Relaxed structures: In0.5625Ga0.4375As/In0.1875Al0.75Ga0.0625As0.6875Sb0.3125 on InP(001)

Each layer is strained to the substrate's lattice, and an alloy is one quasirandom cell.

A superlattice of the two layers (Al17As42Ga13In18Sb6), relaxed in r2SCAN:
96
Lattice="8.3226 0 0 0 8.3226 0 0 0 35.4004" pbc="T T T"
In 4.159 8.303 0.748
Ga 4.179 4.187 0.786
In 8.293 4.197 0.764
In 8.316 8.287 0.76
As 2.164 4.259 2.198
As 6.149 4.156 2.274
As 2.08 8.22 2.336
As 6.233 0.013 2.376
In 2.091 2.129 3.731
Ga 6.223 2.129 3.717
Ga 2.097 6.186 3.707
Ga 6.22 6.203 3.685
As 8.312 6.143 5.053
As 4.167 6.156 5.084
As 4.271 2.173 5.199
As 8.207 2.18 5.173
Ga 4.201 4.203 6.59
Ga 8.281 4.202 6.58
In 4.199 8.289 6.613
In 8.276 8.285 6.607
As 2.079 4.17 7.904
As 6.242 4.267 8.03
As 2.084 0.009 8.114
As 6.23 8.219 8.239
In 6.23 2.14 9.609
In 2.102 2.151 9.597
In 2.1 6.188 9.591
Ga 6.232 6.184 9.599
As 8.221 6.217 11.029
As 4.271 6.138 11.101
As 0.007 2.089 11.151
As 4.164 2.187 11.22
Ga 4.202 4.201 12.626
In 4.206 8.287 12.646
In 8.297 4.194 12.673
In 8.277 8.275 12.658
As 2.205 4.264 14.063
As 6.129 4.167 14.162
As 2.086 8.209 14.18
As 6.236 0.001 14.315
In 2.124 2.114 15.584
Ga 6.2 2.145 15.606
Ga 2.13 6.195 15.576
Ga 6.201 6.184 15.603
As 0.014 6.089 16.902
As 8.225 2.221 17
As 4.155 6.211 17.038
As 4.265 2.106 17.133
In 8.256 8.287 18.335
Al 4.253 8.295 18.387
Al 4.169 4.185 18.502
Al 8.319 4.185 18.481
As 2.081 4.154 19.909
As 6.247 4.269 19.857
As 6.163 8.203 19.882
Sb 2.16 0.021 19.962
In 6.221 2.07 21.325
Al 6.23 6.241 21.34
Ga 2.095 2.183 21.444
Al 2.087 6.137 21.394
As 4.169 6.235 22.75
As 8.312 6.246 22.728
As 0.056 2.078 22.845
As 4.102 2.084 22.904
Al 8.256 4.193 24.122
Al 4.239 4.213 24.16
Al 0.023 8.29 24.181
Al 4.137 8.265 24.218
As 6.259 4.282 25.53
As 6.26 8.211 25.542
As 2.06 8.275 25.643
Sb 2.076 4.183 25.661
In 6.226 2.101 26.984
Al 2.095 1.961 27.088
Al 6.325 6.226 27.052
Al 1.983 6.333 27.183
As 8.287 6.161 28.58
Sb 4.186 6.251 28.64
Sb 0.053 2.16 28.697
Sb 4.112 2.08 28.765
Al 0.021 4.3 30.23
In 8.243 8.203 30.229
Al 4.13 4.214 30.318
Al 4.272 8.285 30.286
As 6.256 4.285 31.606
As 2.058 4.222 31.726
As 6.157 8.215 31.8
Sb 2.174 8.305 31.852
In 6.227 2.143 33.165
Ga 2.088 2.22 33.232
Al 6.206 6.189 33.177
Al 2.105 6.12 33.307
As 8.279 6.226 34.526
As 0.079 2.099 34.631
As 4.197 6.111 34.648
As 4.079 2.215 34.713
